Relaxed point defects in ZnBe2S2Se (Cmc21)

Each is one defect in a periodic cell, named by the atoms that it adds and removes. Nearby atoms may have rearranged, and its site needn't be the most stable one. Unless it was free, the lattice is the bulk crystal's, which may come from another functional.

P in place of one S atom (Be24PS23Se12Zn12, charge +1), relaxed in r2SCAN+rVV10:
72
Lattice="10.9025 0 0 0 0 -11.8152 5.4513 9.3538 -5.9076" pbc="T T T"
S 7.425 7.162 -15.495
S 14.373 7.233 -15.494
Se 10.911 7.455 -15.312
Zn 10.912 5.094 -14.775
Zn 5.464 8.192 -14.794
Be 7.378 5.23 -14.665
Be 3.522 5.284 -14.672
Be 8.965 8.344 -14.699
Be 12.826 8.399 -14.686
S 3.479 5.3 -12.553
S 8.943 2.139 -12.532
S 1.995 2.173 -12.547
S 7.416 5.208 -12.539
S 8.905 8.269 -12.545
S 12.853 8.415 -12.541
Se 5.438 1.897 -12.409
Se 10.902 5.012 -12.365
Se 5.477 8.117 -12.372
Be 3.515 0.936 -11.778
Zn 10.936 1.169 -11.812
Zn 5.425 4.254 -11.825
Zn 10.899 7.353 -11.781
Be 7.36 1.012 -11.713
Be 8.984 4.074 -11.711
Be 12.841 4.12 -11.738
Be 7.365 7.114 -11.709
Be 14.429 7.22 -11.715
S 3.44 0.906 -9.678
S 7.397 0.999 -9.55
S 8.935 4.068 -9.576
S 12.897 4.112 -9.632
S 7.421 7.157 -9.58
S 14.379 7.234 -9.597
Se 10.919 1.214 -9.39
Se 5.436 4.341 -9.415
Se 10.913 7.444 -9.392
Zn 5.366 1.964 -8.986
Be 1.978 2.158 -8.865
Zn 10.921 5.062 -8.869
Zn 5.465 8.197 -8.859
Be 8.995 2.133 -8.767
Be 7.374 5.218 -8.763
Be 3.513 5.296 -8.78
Be 8.967 8.3 -8.724
Be 12.827 8.381 -8.749
P 2.338 2.313 -6.746
Se 4.708 2.099 -6.579
S 9.03 2.134 -6.618
S 7.411 5.207 -6.628
S 3.433 5.427 -6.649
S 8.92 8.331 -6.626
S 12.867 8.442 -6.624
Se 10.905 5.002 -6.452
Se 5.477 8.161 -6.452
Zn 11.127 1.094 -5.89
Zn 5.359 4.426 -5.899
Zn 10.918 7.377 -5.913
Be 8.991 4.083 -5.777
Be 12.878 4.194 -5.783
Be 7.374 7.171 -5.804
Be 14.427 7.315 -5.806
Be 7.828 0.792 -5.687
Be 3.309 0.673 -5.628
S 7.435 0.977 -3.697
S 8.934 4.076 -3.666
S 12.896 4.103 -3.667
S 3.438 0.896 -3.599
Se 10.924 1.226 -3.507
Se 5.442 4.331 -3.513
Zn 5.418 1.973 -3.014
Be 1.925 2.162 -2.835
Be 8.99 2.153 -2.844

P in place of one S atom (Be24PS23Se12Zn12, atomic moments summing to 0.6 μB), relaxed in r2SCAN+rVV10:
72
Lattice="10.9025 0 0 0 0 -11.8152 5.4513 9.3538 -5.9076" pbc="T T T"
S 7.418 7.199 -15.5
S 14.37 7.21 -15.503
Se 10.901 7.46 -15.327
Zn 10.885 5.093 -14.777
Zn 5.448 8.208 -14.782
Be 3.514 5.268 -14.678
Be 7.36 5.256 -14.68
Be 8.971 8.376 -14.684
Be 12.825 8.383 -14.679
S 3.476 5.294 -12.553
S 8.934 8.339 -12.551
S 1.979 2.166 -12.549
S 8.92 2.16 -12.548
S 7.412 5.261 -12.548
S 12.877 8.401 -12.546
Se 5.446 1.904 -12.375
Se 10.893 5.014 -12.37
Se 5.464 8.156 -12.371
Zn 10.902 1.168 -11.828
Zn 5.436 4.265 -11.823
Zn 10.911 7.374 -11.822
Be 3.519 0.973 -11.74
Be 7.373 0.987 -11.724
Be 8.964 4.097 -11.723
Be 12.829 4.113 -11.737
Be 7.377 7.194 -11.724
Be 14.424 7.23 -11.72
S 3.478 0.951 -9.628
S 7.425 0.97 -9.593
S 8.913 4.085 -9.592
S 12.873 4.108 -9.628
S 7.422 7.196 -9.593
S 14.372 7.213 -9.594
Se 10.904 1.225 -9.403
Se 5.437 4.328 -9.41
Se 10.901 7.452 -9.414
Zn 5.436 1.953 -8.883
Zn 10.897 5.078 -8.869
Zn 5.453 8.2 -8.871
Be 8.969 2.146 -8.768
Be 1.97 2.166 -8.8
Be 3.509 5.265 -8.776
Be 7.364 5.255 -8.77
Be 8.97 8.368 -8.761
Be 12.823 8.383 -8.771
P 2.047 2.196 -6.687
S 8.911 2.164 -6.637
S 3.442 5.282 -6.644
S 7.4 5.272 -6.639
S 8.907 8.387 -6.641
S 12.876 8.405 -6.64
Se 5.398 1.907 -6.466
Se 10.86 5.061 -6.456
Se 5.439 8.142 -6.457
Zn 10.906 1.167 -5.887
Zn 5.414 4.281 -5.924
Zn 10.894 7.412 -5.924
Be 3.465 0.887 -5.785
Be 7.362 0.979 -5.813
Be 8.951 4.107 -5.817
Be 12.764 4.115 -5.799
Be 7.367 7.211 -5.813
Be 14.408 7.221 -5.818
S 3.463 0.947 -3.667
S 7.421 0.97 -3.691
S 8.909 4.088 -3.687
S 12.863 4.102 -3.67
Se 10.9 1.225 -3.492
Se 5.434 4.331 -3.512
Zn 5.439 1.962 -2.971
Be 1.933 2.156 -2.858
Be 8.963 2.152 -2.865

P in place of one S atom (Be48PS47Se24Zn24, charge -1), relaxed in r2SCAN+rVV10:
144
Lattice="0 -12.4717 5.9076 10.9025 6.2358 5.9076 -10.9025 6.2358 5.9076" pbc="T T T"
Se 0 -5.016 2.41
Se -0.005 1.214 2.387
Zn 0 -1.138 2.982
Be -1.92 2.134 3.059
Be 1.94 2.146 3.07
S -1.984 -4.088 5.18
S 1.976 -4.086 5.18
S -3.472 -0.966 5.177
S 3.483 -0.984 5.175
S -1.986 2.148 5.183
P 2.011 2.171 5.163
S -7.43 5.267 5.173
S -3.477 5.273 5.18
S 3.48 5.303 5.181
S 7.422 5.269 5.185
Se -0.004 -7.452 5.352
Se -0.014 -1.216 5.387
Se -5.456 1.896 5.363
Se 5.478 1.884 5.376
Se -0.005 5.036 5.368
Zn -0.007 -11.321 5.899
Zn -0.002 -5.083 5.898
Zn -5.449 -1.958 5.888
Zn 5.443 -1.961 5.891
Zn 0.092 1.218 5.866
Zn -5.45 4.266 5.894
Zn 5.428 4.252 5.89
Be -1.929 -8.379 6.006
Be 1.929 -8.371 5.997
Be -3.523 -5.259 6.002
Be 3.521 -5.257 6.002
Be -1.921 -2.143 6
Be 1.922 -2.133 5.994
Be -7.38 0.98 6.006
Be -3.512 0.98 5.998
Be 3.496 0.981 5.999
Be 7.391 0.98 6
Be -8.976 4.097 6.006
Be -1.923 4.088 5.994
Be 1.942 4.074 5.999
Be 8.972 4.097 6.005
S -1.972 -8.391 8.135
S 1.981 -8.381 8.103
S -3.469 -5.275 8.132
S 3.474 -5.269 8.131
S -1.981 -2.156 8.135
S 1.979 -2.152 8.134
S -7.43 0.966 8.135
S -3.473 0.96 8.133
S 7.434 0.961 8.136
S -8.931 4.082 8.134
S -1.975 4.078 8.134
S 8.927 4.083 8.135
S -7.426 7.19 8.102
S -3.476 7.199 8.134
S 3.474 7.204 8.134
S 7.427 7.2 8.134
S 3.476 0.953 8.151
S 1.98 4.091 8.151
Se -5.45 -8.135 8.32
Se 5.447 -8.149 8.324
Se -0.002 -5.023 8.316
Se -5.452 -1.901 8.309
Se 5.453 -1.905 8.316
Se -0.013 1.217 8.324
Se -5.45 4.329 8.313
Se 5.445 4.329 8.316
Se -0.001 7.455 8.317
Zn -5.448 -4.272 8.846
Zn 0 -1.14 8.841
Zn 5.439 1.953 8.842
Zn 0.008 5.075 8.843
Zn 0.021 -7.403 8.868
Zn 5.448 -4.273 8.854
Zn -5.445 1.961 8.854
Be 1.924 2.138 8.945
Zn -5.475 8.177 8.875
Zn 5.452 8.199 8.854
Be -3.514 -7.216 8.959
Be 3.51 -7.215 8.962
Be -1.928 -4.093 8.958
Be 1.927 -4.09 8.954
Be -7.379 -0.975 8.954
Be -3.522 -0.979 8.955
Be 3.523 -0.973 8.961
Be 7.379 -0.978 8.957
Be -8.974 2.146 8.959
Be -1.923 2.134 8.958
Be 8.97 2.144 8.959
Be -7.384 5.266 8.958
Be -3.517 5.255 8.954
Be 3.514 5.258 8.961
Be 7.376 5.255 8.952
Be -1.93 8.374 8.957
Be 1.928 8.375 8.956
S -8.927 -4.083 11.079
S -1.988 -4.073 11.087
S 1.975 -4.076 11.087
S 8.919 -4.08 11.079
S -7.428 -0.961 11.08
S -3.476 -0.964 11.088
S 3.472 -0.964 11.095
S 7.43 -0.963 11.089
S -1.986 2.154 11.094
S 1.979 2.156 11.09
S -3.469 5.268 11.087
S 3.47 5.276 11.094
S -1.965 8.392 11.088
S 1.98 8.391 11.087
Se -5.451 -4.33 11.261
Se 5.456 -4.322 11.27
Se -0.002 -1.22 11.267
Se -5.449 1.898 11.271
Se 5.452 1.902 11.269
Se -0.002 5.022 11.269
Se 0 11.251 11.258
Zn -0.01 -5.084 11.799
Zn -5.456 -1.96 11.818
Zn 5.454 -1.956 11.811
Zn -0.001 1.153 11.786
Zn 0.005 7.395 11.808
Be -7.377 -5.263 11.904
Be -3.525 -5.258 11.911
Be 3.527 -5.25 11.905
Be 7.38 -5.26 11.912
Be -1.933 -2.139 11.911
Be 1.926 -2.141 11.909
Be -3.526 0.974 11.913
Be 3.521 0.98 11.908
Be -1.931 4.095 11.91
Be 1.926 4.095 11.909
S -1.983 -2.155 14.041
S 1.979 -2.155 14.039
S -3.476 0.958 14.043
S 3.473 0.965 14.04
S -1.98 4.08 14.04
S 1.978 4.082 14.041
Se -0.003 1.214 14.212
Zn -0.003 -1.157 14.753
Zn -0.003 5.086 14.754
Be -3.531 -0.984 14.87
Be 3.521 -0.978 14.863
Be -1.932 2.139 14.861
Be 1.926 2.14 14.863
